Relaxed structures from a DFT study of Si on Al's site in AlAs (F-43m)

They can include metastable forms and reference structures, such as a clean host or a free molecule. Learned potentials proposed many of the starting structures, and made any amorphous part.

A periodic cell (Al127As128Si, charge +1), relaxed in HSE06:
256
Lattice="-11.3653 11.3653 11.3653 11.3653 -11.3653 11.3653 11.3653 11.3653 -11.3653" pbc="T T T"
Al 11.331 8.524 -8.523
Al 8.523 11.332 -8.523
As 7.1 7.1 -7.1
As 12.784 7.12 -7.12
As 9.943 9.943 -7.09
As 7.12 12.785 -7.12
Al 5.678 5.678 -5.678
Al 11.362 5.69 -5.69
Al 8.515 8.516 -5.672
Al 5.69 11.362 -5.69
As 7.099 4.259 -4.259
As 12.785 4.269 -4.269
As 4.258 7.099 -4.259
As 9.944 7.102 -4.259
As 7.101 9.944 -4.259
As 4.269 12.785 -4.269
Al 5.682 2.837 -2.837
Al 11.365 2.845 -2.845
Al 17.037 2.85 -2.85
Al 2.837 5.683 -2.837
Al 8.521 5.679 -2.839
Al 14.204 5.686 -2.844
Al 5.679 8.521 -2.839
Al 11.363 8.523 -2.837
Al 2.845 11.365 -2.845
Al 8.523 11.363 -2.837
Al 5.686 14.204 -2.844
Al 2.85 17.037 -2.85
As 1.381 1.381 -1.381
As 7.108 1.421 -1.421
As 12.783 1.423 -1.423
As 18.455 1.422 -1.422
As 4.245 4.245 -1.419
As 9.945 4.262 -1.421
As 15.624 4.264 -1.421
As 1.421 7.108 -1.421
As 7.096 7.096 -1.42
As 12.786 7.103 -1.42
As 4.262 9.945 -1.421
As 9.942 9.942 -1.418
As 1.423 12.784 -1.423
As 7.103 12.786 -1.42
As 4.263 15.625 -1.421
As 1.422 18.456 -1.422
Si 0 0 0
Al 5.697 0 0
Al 11.365 0 0
Al 17.033 0 0
Al 2.842 2.842 0.034
Al 8.528 2.842 0.002
Al 14.202 2.842 -0.002
Al 0 5.697 0
Al 5.675 5.675 0.003
Al 11.365 5.683 0
Al 2.842 8.528 0.002
Al 8.52 8.52 0
Al 0 11.365 0
Al 5.682 11.365 0
Al 2.842 14.202 -0.002
Al 0 17.034 0
As 1.381 -1.381 1.381
As 7.108 -1.421 1.421
As 12.783 -1.423 1.423
As 18.455 -1.422 1.422
As -1.382 1.381 1.381
As 4.275 1.422 1.422
As 9.947 1.423 1.423
As 15.622 1.421 1.421
As 1.422 4.275 1.422
As 7.106 4.264 1.421
As 12.785 4.262 1.421
As -1.421 7.108 1.421
As 4.263 7.106 1.421
As 9.944 7.103 1.42
As 1.423 9.947 1.423
As 7.103 9.944 1.42
As -1.423 12.784 1.423
As 4.262 12.785 1.421
As 1.421 15.622 1.421
As -1.422 18.456 1.422
Al 5.682 -2.837 2.837
Al 11.365 -2.845 2.845
Al 17.037 -2.85 2.85
Al 2.841 0.034 2.842
Al 8.528 0.002 2.842
Al 14.202 -0.002 2.842
Al 0.033 2.842 2.842
Al 5.693 2.85 2.85
Al 11.365 2.845 2.845
Al 17.048 2.837 2.837
Al -2.837 5.683 2.837
Al 2.849 5.693 2.85
Al 8.526 5.686 2.844
Al 14.209 5.679 2.839
Al 0.002 8.528 2.842
Al 5.686 8.526 2.844
Al 11.367 8.523 2.837
Al -2.846 11.365 2.846
Al 2.845 11.366 2.846
Al 8.523 11.367 2.837
Al -0.002 14.202 2.842
Al 5.679 14.209 2.839
Al -2.85 17.037 2.85
Al 2.837 17.048 2.837
As 4.245 -1.419 4.245
As -1.419 4.245 4.245
As 7.099 -4.259 4.259
As 12.785 -4.269 4.269
As 9.945 -1.421 4.262
As 15.625 -1.421 4.264
As 1.422 1.422 4.275
As 7.106 1.421 4.264
As 12.785 1.421 4.262
As 4.265 4.265 4.265
As 9.945 4.269 4.269
As 15.631 4.259 4.259
As -4.259 7.099 4.259
As 1.421 7.106 4.264
As 7.106 7.107 4.266
As 12.786 7.102 4.26
As -1.421 9.945 4.262
As 4.269 9.945 4.269
As 9.944 9.944 4.257
As -4.269 12.785 4.269
As 1.421 12.785 4.262
As 7.101 12.786 4.26
As -1.421 15.625 4.264
As 4.258 15.631 4.259
Al 5.678 -5.678 5.678
Al 11.362 -5.69 5.69
Al 2.837 -2.837 5.683
Al 8.521 -2.839 5.679
Al 14.204 -2.844 5.686
Al 0 0 5.697
Al 5.675 0.003 5.675
Al 11.365 0 5.683
Al -2.837 2.837 5.683
Al 2.849 2.85 5.693
Al 8.526 2.844 5.686
Al 14.209 2.839 5.679
Al -5.678 5.678 5.678
Al 0.003 5.675 5.675
Al 5.687 5.687 5.687
Al 11.368 5.69 5.69
Al -2.839 8.521 5.679
Al 2.844 8.526 5.686
Al 8.528 8.528 5.683
Al -5.69 11.362 5.69
Al 0 11.365 5.683
Al 5.69 11.369 5.69
Al -2.844 14.204 5.686
Al 2.839 14.209 5.679
As 7.1 -7.1 7.1
As 12.784 -7.12 7.12
As 4.258 -4.259 7.099
As 9.944 -4.259 7.102
As 1.421 -1.421 7.108
As 7.096 -1.42 7.096
As 12.786 -1.42 7.103
As -1.421 1.421 7.108
As 4.263 1.421 7.106
As 9.944 1.42 7.103
As -4.259 4.259 7.099
As 1.421 4.264 7.106
As 7.106 4.266 7.107
As 12.786 4.259 7.102
As -7.1 7.1 7.1
As -1.42 7.096 7.096
As 4.266 7.107 7.107
As 9.946 7.12 7.12
As -4.26 9.944 7.102
As 1.42 9.944 7.103
As 7.12 9.946 7.12
As -7.12 12.784 7.12
As -1.42 12.786 7.103
As 4.259 12.786 7.102
Al 11.331 -8.523 8.524
Al 8.515 -5.672 8.516
Al 5.679 -2.839 8.522
Al 11.363 -2.837 8.523
Al 2.842 0.002 8.529
Al 8.52 0 8.52
Al 0.002 2.842 8.528
Al 5.686 2.844 8.527
Al 11.367 2.837 8.523
Al -2.839 5.679 8.522
Al 2.844 5.686 8.527
Al 8.528 5.683 8.529
Al -5.672 8.516 8.516
Al 0 8.52 8.52
Al 5.682 8.528 8.529
Al 11.399 8.524 8.524
Al -8.524 11.332 8.524
Al -2.837 11.363 8.523
Al 2.837 11.367 8.523
Al 8.523 11.399 8.524
As 9.943 -7.09 9.943
As 7.101 -4.259 9.944
As 4.262 -1.421 9.946
As 9.942 -1.418 9.943
As 1.423 1.423 9.947
As 7.103 1.42 9.944
As -1.421 4.262 9.946
As 4.269 4.269 9.945
As 9.944 4.257 9.944
As -4.26 7.102 9.944
As 1.42 7.103 9.944
As 7.12 7.12 9.946
As -7.091 9.943 9.943
As -1.419 9.942 9.943
As 4.257 9.944 9.944
As 9.984 9.984 9.984
Al 8.523 -8.523 11.332
Al -8.524 8.523 11.332
Al 5.69 -5.69 11.362
Al 2.845 -2.845 11.365
Al 8.523 -2.837 11.363
Al 0 0 11.365
Al 5.682 0 11.365
Al -2.846 2.845 11.365
Al 2.845 2.845 11.366
Al 8.523 2.837 11.367
Al -5.69 5.69 11.362
Al 0 5.683 11.365
Al 5.69 5.69 11.369
Al -2.837 8.523 11.363
Al 2.837 8.523 11.367
Al 8.523 8.524 11.399
As 7.12 -7.12 12.785
As 4.269 -4.269 12.785
As 1.423 -1.423 12.784
As 7.103 -1.42 12.786
As -1.423 1.423 12.784
As 4.262 1.421 12.785
As -4.269 4.269 12.785
As 1.421 4.262 12.785
As 7.101 4.26 12.786
As -7.12 7.12 12.785
As -1.42 7.103 12.786
As 4.259 7.102 12.786
Al 5.686 -2.844 14.204
Al 2.842 -0.002 14.202
Al -0.002 2.842 14.202
Al 5.679 2.839 14.209
Al -2.844 5.686 14.204
Al 2.839 5.679 14.209
As 4.263 -1.421 15.625
As 1.421 1.421 15.623
As -1.421 4.264 15.625
As 4.258 4.259 15.631
Al 2.85 -2.85 17.038
Al 0 0 17.034
Al -2.85 2.85 17.038
Al 2.837 2.837 17.048
As 1.422 -1.422 18.456
As -1.422 1.422 18.456

A periodic cell (Al127As128Si, charge +1), relaxed in DD-r2SCAN (12.1% exact exchange):
256
Lattice="-11.3351 11.3351 11.3351 11.3351 -11.3351 11.3351 11.3351 11.3351 -11.3351" pbc="T T T"
Al 11.301 8.5 -8.5
Al 8.5 11.302 -8.5
As 7.081 7.081 -7.081
As 12.75 7.101 -7.101
As 9.916 9.917 -7.072
As 7.1 12.75 -7.101
Al 5.662 5.663 -5.663
Al 11.331 5.674 -5.674
Al 8.492 8.493 -5.657
Al 5.674 11.332 -5.674
As 12.751 4.257 -4.257
As 4.257 12.751 -4.257
As 7.08 4.247 -4.247
As 4.247 7.08 -4.247
As 9.917 7.083 -4.248
As 7.082 9.918 -4.248
Al 5.667 2.829 -2.829
Al 11.334 2.838 -2.838
Al 16.992 2.842 -2.842
Al 2.829 5.668 -2.829
Al 8.498 5.664 -2.831
Al 14.166 5.671 -2.836
Al 5.664 8.499 -2.831
Al 11.333 8.5 -2.829
Al 2.837 11.335 -2.838
Al 8.5 11.333 -2.829
Al 5.67 14.166 -2.836
Al 2.841 16.992 -2.842
As 1.377 1.378 -1.378
As 7.088 1.417 -1.417
As 12.749 1.419 -1.419
As 18.406 1.418 -1.418
As 4.234 4.234 -1.415
As 9.918 4.251 -1.417
As 15.583 4.252 -1.417
As 1.416 7.089 -1.417
As 7.077 7.078 -1.416
As 12.752 7.084 -1.416
As 4.25 9.919 -1.417
As 9.916 9.916 -1.415
As 1.418 12.75 -1.419
As 7.084 12.752 -1.416
As 4.252 15.583 -1.417
As 1.418 18.407 -1.418
Si -0.001 0 0
Al 5.681 0 0
Al 11.334 0 0
Al 16.988 0 0
Al 2.834 2.835 0.033
Al 8.505 2.835 0.002
Al 14.164 2.835 -0.002
Al -0.001 5.682 0
Al 5.66 5.661 0.003
Al 11.334 5.668 0
Al 2.834 8.506 0.002
Al 8.497 8.497 0
Al -0.001 11.335 0
Al 5.667 11.335 0
Al 2.834 14.164 -0.002
Al -0.001 16.988 0
As 1.378 -1.378 1.378
As 7.088 -1.417 1.417
As 12.749 -1.419 1.419
As 18.406 -1.418 1.419
As -1.379 1.378 1.378
As 4.263 1.418 1.419
As 9.92 1.419 1.419
As 15.581 1.417 1.417
As 1.418 4.263 1.419
As 7.086 4.252 1.417
As 12.751 4.251 1.417
As -1.418 7.089 1.417
As 4.252 7.087 1.417
As 9.917 7.084 1.416
As 1.418 9.92 1.419
As 7.084 9.918 1.416
As -1.42 12.75 1.419
As 4.25 12.751 1.417
As 1.416 15.581 1.417
As -1.419 18.407 1.419
Al 5.667 -2.829 2.829
Al 11.334 -2.838 2.838
Al 16.992 -2.842 2.842
Al 2.834 0.033 2.835
Al 8.505 0.002 2.835
Al 14.164 -0.002 2.835
Al 0.033 2.835 2.835
Al 5.677 2.842 2.842
Al 11.335 2.838 2.838
Al 17.002 2.829 2.829
Al -2.83 5.668 2.829
Al 2.842 5.678 2.842
Al 8.503 5.671 2.836
Al 14.171 5.664 2.831
Al 0.001 8.506 2.835
Al 5.67 8.504 2.836
Al 11.336 8.5 2.83
Al -2.838 11.335 2.838
Al 2.837 11.335 2.838
Al 8.5 11.337 2.83
Al -0.002 14.164 2.835
Al 5.664 14.171 2.831
Al -2.843 16.992 2.842
Al 2.829 17.003 2.829
As 7.08 -4.247 4.248
As 4.234 -1.415 4.234
As -1.416 4.234 4.234
As 15.589 4.247 4.247
As -4.248 7.08 4.247
As 12.752 7.083 4.248
As 9.917 9.918 4.246
As 7.082 12.752 4.248
As 4.247 15.59 4.247
As 12.751 -4.257 4.258
As 9.918 -1.417 4.251
As 15.583 -1.417 4.252
As 1.418 1.418 4.263
As 7.086 1.417 4.252
As 12.751 1.417 4.251
As 4.253 4.254 4.254
As 9.918 4.257 4.258
As 1.417 7.087 4.252
As 7.087 7.088 4.255
As -1.418 9.919 4.251
As 4.257 9.919 4.258
As -4.258 12.751 4.258
As 1.417 12.751 4.251
As -1.418 15.583 4.252
Al 5.662 -5.663 5.663
Al 11.331 -5.674 5.675
Al 2.829 -2.829 5.668
Al 8.498 -2.831 5.664
Al 14.166 -2.836 5.671
Al -0.001 0 5.682
Al 5.66 0.003 5.661
Al 11.335 0 5.668
Al -2.83 2.829 5.668
Al 2.842 2.842 5.678
Al 8.503 2.836 5.671
Al 14.171 2.831 5.664
Al -5.664 5.663 5.663
Al 0.003 5.661 5.661
Al 5.672 5.672 5.672
Al 11.338 5.674 5.675
Al -2.832 8.499 5.664
Al 2.836 8.504 5.671
Al 8.505 8.506 5.668
Al -5.675 11.332 5.675
Al -0.001 11.335 5.668
Al 5.674 11.338 5.675
Al -2.837 14.166 5.671
Al 2.831 14.171 5.664
As 7.08 -7.081 7.081
As 12.75 -7.101 7.101
As 4.247 -4.247 7.08
As 9.917 -4.248 7.083
As 1.416 -1.417 7.089
As 7.077 -1.416 7.078
As 12.752 -1.416 7.084
As -1.418 1.417 7.089
As 4.252 1.417 7.087
As 9.917 1.416 7.084
As -4.248 4.247 7.08
As 12.752 4.248 7.083
As 1.417 4.252 7.087
As 7.087 4.255 7.088
As -7.082 7.081 7.081
As -1.417 7.078 7.078
As 4.254 7.088 7.088
As 9.919 7.101 7.101
As -4.249 9.918 7.083
As 1.415 9.918 7.084
As 7.1 9.92 7.101
As -7.101 12.75 7.101
As -1.417 12.752 7.084
As 4.248 12.752 7.083
Al 11.301 -8.5 8.5
Al 8.492 -5.657 8.493
Al 5.664 -2.831 8.499
Al 11.333 -2.829 8.5
Al 2.834 0.002 8.506
Al 8.497 0 8.497
Al 0.001 2.835 8.506
Al 5.67 2.836 8.504
Al 11.336 2.829 8.5
Al -2.832 5.664 8.499
Al 2.836 5.671 8.504
Al 8.505 5.667 8.506
Al -5.658 8.493 8.493
Al 0 8.497 8.497
Al 5.667 8.506 8.506
Al 11.368 8.5 8.5
Al -8.501 11.302 8.5
Al -2.83 11.333 8.5
Al 2.829 11.337 8.5
Al 8.5 11.368 8.5
As 9.916 -7.072 9.917
As 7.082 -4.248 9.918
As 4.25 -1.417 9.919
As 9.916 -1.415 9.916
As 1.418 1.419 9.921
As 7.084 1.416 9.918
As 9.917 4.246 9.918
As -1.418 4.251 9.919
As 4.257 4.257 9.919
As -4.249 7.083 9.918
As 1.415 7.084 9.918
As 7.1 7.101 9.92
As -7.073 9.917 9.917
As -1.415 9.916 9.916
As 4.245 9.918 9.918
As 9.956 9.957 9.957
Al 8.5 -8.5 11.302
Al 5.674 -5.674 11.332
Al 2.837 -2.838 11.335
Al 8.5 -2.829 11.333
Al -0.001 0 11.335
Al 5.667 0 11.335
Al -2.838 2.838 11.335
Al 2.837 2.838 11.335
Al 8.5 2.829 11.337
Al -5.675 5.674 11.332
Al -0.001 5.668 11.335
Al 5.674 5.674 11.339
Al -8.501 8.5 11.302
Al -2.83 8.5 11.333
Al 2.829 8.5 11.337
Al 8.5 8.5 11.369
As 1.418 -1.419 12.75
As -1.42 1.419 12.75
As 7.1 -7.101 12.751
As 4.257 -4.257 12.751
As 7.084 -1.416 12.752
As 4.25 1.417 12.751
As 7.082 4.248 12.753
As -4.258 4.258 12.751
As 1.417 4.251 12.751
As -7.101 7.101 12.751
As -1.417 7.084 12.752
As 4.248 7.083 12.753
Al 5.67 -2.836 14.167
Al 2.834 -0.002 14.165
Al -0.002 2.835 14.165
Al 5.664 2.831 14.171
Al -2.837 5.671 14.167
Al 2.831 5.664 14.171
As 4.252 -1.417 15.583
As 1.416 1.417 15.581
As 4.247 4.247 15.59
As -1.418 4.252 15.583
Al 2.842 -2.842 16.992
Al -0.001 0 16.989
Al -2.843 2.842 16.992
Al 2.829 2.829 17.003
As 1.418 -1.418 18.407
As -1.419 1.418 18.407

A periodic cell (Al127As128Si, charge +1), relaxed in r2SCAN:
256
Lattice="-11.3575 11.3575 11.3575 11.3575 -11.3575 11.3575 11.3575 11.3575 -11.3575" pbc="T T T"
Al 11.323 8.517 -8.517
Al 8.516 11.324 -8.517
As 7.094 7.095 -7.095
As 12.775 7.115 -7.115
As 9.936 9.936 -7.085
As 7.114 12.776 -7.114
Al 5.673 5.674 -5.674
Al 11.353 5.686 -5.685
Al 8.509 8.51 -5.668
Al 5.685 11.354 -5.685
As 7.094 4.256 -4.256
As 12.776 4.266 -4.266
As 4.255 7.094 -4.256
As 9.937 7.097 -4.256
As 7.096 9.937 -4.256
As 4.265 12.776 -4.266
Al 5.678 2.835 -2.835
Al 11.357 2.843 -2.843
Al 17.025 2.848 -2.848
Al 2.834 5.679 -2.835
Al 8.515 5.675 -2.837
Al 14.194 5.682 -2.842
Al 5.675 8.516 -2.837
Al 11.355 8.517 -2.835
Al 2.843 11.357 -2.843
Al 8.516 11.356 -2.835
Al 5.682 14.194 -2.842
Al 2.847 17.026 -2.848
As 1.382 1.382 -1.382
As 7.103 1.42 -1.42
As 12.774 1.422 -1.422
As 18.443 1.421 -1.421
As 4.242 4.243 -1.418
As 9.938 4.259 -1.42
As 15.613 4.261 -1.42
As 1.419 7.103 -1.42
As 7.091 7.092 -1.419
As 12.777 7.098 -1.419
As 4.259 9.939 -1.42
As 9.935 9.936 -1.417
As 1.421 12.775 -1.422
As 7.098 12.777 -1.419
As 4.26 15.614 -1.42
As 1.421 18.443 -1.421
Si -0.001 0 0
Al 5.692 0 0
Al 11.357 0 0
Al 17.022 0 0
Al 2.84 2.841 0.034
Al 8.522 2.84 0.002
Al 14.192 2.84 -0.002
Al -0.001 5.693 0
Al 5.671 5.672 0.004
Al 11.357 5.679 0
Al 2.84 8.523 0.002
Al 8.514 8.514 0
Al -0.001 11.358 0
Al 5.678 11.358 0
Al 2.84 14.192 -0.002
Al -0.001 17.022 0
As 1.382 -1.382 1.382
As 7.103 -1.42 1.42
As 12.774 -1.422 1.422
As 18.443 -1.421 1.421
As -1.383 1.382 1.382
As 4.271 1.421 1.421
As 9.939 1.422 1.422
As 15.611 1.42 1.42
As 1.421 4.272 1.421
As 7.1 4.261 1.42
As 12.776 4.259 1.42
As -1.42 7.103 1.42
As 4.26 7.101 1.42
As 9.937 7.098 1.419
As 1.421 9.94 1.422
As 7.098 9.938 1.419
As -1.422 12.775 1.422
As 4.259 12.776 1.42
As 1.419 15.612 1.42
As -1.422 18.443 1.421
Al 5.678 -2.835 2.835
Al 11.357 -2.843 2.843
Al 17.025 -2.848 2.848
Al 2.84 0.034 2.841
Al 8.522 0.002 2.841
Al 14.192 -0.002 2.841
Al 0.033 2.841 2.841
Al 5.689 2.848 2.848
Al 11.357 2.843 2.843
Al 17.036 2.835 2.835
Al -2.835 5.679 2.835
Al 2.847 5.689 2.848
Al 8.52 5.682 2.842
Al 14.199 5.675 2.837
Al 0.001 8.523 2.841
Al 5.682 8.521 2.842
Al 11.359 8.517 2.835
Al -2.844 11.357 2.843
Al 2.843 11.358 2.843
Al 8.516 11.359 2.835
Al -0.002 14.192 2.841
Al 5.675 14.199 2.837
Al -2.848 17.026 2.848
Al 2.834 17.036 2.835
As 4.242 -1.418 4.243
As -1.419 4.243 4.243
As 7.094 -4.256 4.256
As 12.776 -4.266 4.266
As 9.938 -1.42 4.259
As 15.613 -1.42 4.261
As 1.421 1.421 4.272
As 7.1 1.42 4.261
As 12.776 1.42 4.259
As 4.262 4.263 4.263
As 9.938 4.266 4.266
As 15.62 4.256 4.256
As -4.256 7.094 4.256
As 1.42 7.101 4.261
As 7.101 7.102 4.263
As 12.777 7.097 4.257
As -1.421 9.939 4.259
As 4.265 9.939 4.266
As 9.937 9.938 4.254
As -4.266 12.776 4.266
As 1.419 12.776 4.259
As 7.096 12.778 4.257
As -1.421 15.614 4.261
As 4.255 15.621 4.256
Al 5.674 -5.674 5.674
Al 11.353 -5.686 5.686
Al 2.834 -2.835 5.679
Al 8.515 -2.837 5.675
Al 14.194 -2.842 5.682
Al -0.001 0 5.693
Al 5.671 0.004 5.672
Al 11.357 0 5.679
Al -2.835 2.835 5.679
Al 2.847 2.848 5.689
Al 8.52 2.842 5.682
Al 14.199 2.837 5.675
Al -5.675 5.674 5.674
Al 0.003 5.672 5.672
Al 5.683 5.683 5.684
Al 11.36 5.686 5.686
Al -2.837 8.516 5.675
Al 2.841 8.521 5.682
Al 8.522 8.523 5.679
Al -5.686 11.354 5.686
Al -0.001 11.358 5.679
Al 5.685 11.361 5.686
Al -2.842 14.194 5.682
Al 2.836 14.199 5.675
As 7.094 -7.095 7.095
As 12.775 -7.115 7.115
As 4.255 -4.256 7.094
As 9.937 -4.257 7.097
As 1.419 -1.42 7.103
As 7.091 -1.419 7.092
As 12.777 -1.419 7.098
As -1.42 1.42 7.103
As 4.26 1.42 7.101
As 9.937 1.419 7.098
As -4.256 4.256 7.094
As 1.42 4.261 7.101
As 7.101 4.263 7.102
As 12.777 4.257 7.097
As -7.096 7.095 7.095
As -1.42 7.092 7.092
As 4.263 7.102 7.102
As 9.939 7.115 7.115
As -4.257 9.937 7.097
As 1.418 9.938 7.098
As 7.114 9.939 7.115
As -7.115 12.776 7.115
As -1.419 12.777 7.098
As 4.256 12.778 7.097
Al 11.323 -8.517 8.517
Al 8.509 -5.668 8.51
Al 5.675 -2.837 8.516
Al 11.355 -2.835 8.517
Al 2.84 0.002 8.523
Al 8.514 0 8.514
Al 0.001 2.84 8.523
Al 5.682 2.842 8.521
Al 11.359 2.835 8.517
Al -2.837 5.675 8.516
Al 2.841 5.682 8.521
Al 8.522 5.679 8.523
Al -5.669 8.51 8.51
Al 0 8.514 8.514
Al 5.678 8.523 8.523
Al 11.39 8.517 8.517
Al -8.517 11.324 8.517
Al -2.836 11.356 8.517
Al 2.834 11.359 8.517
Al 8.516 11.391 8.517
As 9.936 -7.086 9.936
As 7.096 -4.257 9.937
As 4.259 -1.42 9.939
As 9.935 -1.417 9.936
As 1.421 1.422 9.94
As 7.098 1.419 9.938
As -1.421 4.259 9.939
As 4.265 4.266 9.939
As 9.937 4.254 9.938
As -4.257 7.097 9.937
As 1.418 7.098 9.938
As 7.114 7.115 9.939
As -7.086 9.936 9.936
As -1.418 9.936 9.936
As 4.254 9.938 9.938
As 9.975 9.975 9.975
Al 8.516 -8.517 11.324
Al -8.517 8.517 11.324
Al 5.685 -5.686 11.354
Al 2.843 -2.843 11.357
Al 8.516 -2.835 11.356
Al -0.001 0 11.358
Al 5.678 0 11.358
Al -2.844 2.843 11.357
Al 2.843 2.843 11.358
Al 8.516 2.835 11.36
Al -5.686 5.686 11.354
Al -0.001 5.679 11.358
Al 5.685 5.686 11.361
Al -2.836 8.517 11.356
Al 2.834 8.517 11.36
Al 8.516 8.517 11.391
As 7.114 -7.115 12.776
As 4.265 -4.266 12.777
As 1.421 -1.422 12.775
As 7.098 -1.419 12.778
As -1.422 1.422 12.775
As 4.259 1.42 12.776
As -4.266 4.266 12.777
As 1.419 4.259 12.776
As 7.096 4.257 12.778
As -7.115 7.115 12.776
As -1.419 7.098 12.778
As 4.256 7.097 12.778
Al 5.682 -2.842 14.194
Al 2.84 -0.002 14.193
Al -0.002 2.84 14.193
Al 5.675 2.837 14.199
Al -2.842 5.682 14.194
Al 2.836 5.675 14.199
As 4.26 -1.42 15.614
As 1.419 1.42 15.612
As -1.421 4.261 15.614
As 4.255 4.256 15.621
Al 2.847 -2.848 17.026
Al -0.001 0 17.022
Al -2.848 2.848 17.026
Al 2.834 2.835 17.036
As 1.421 -1.421 18.443
As -1.422 1.421 18.443
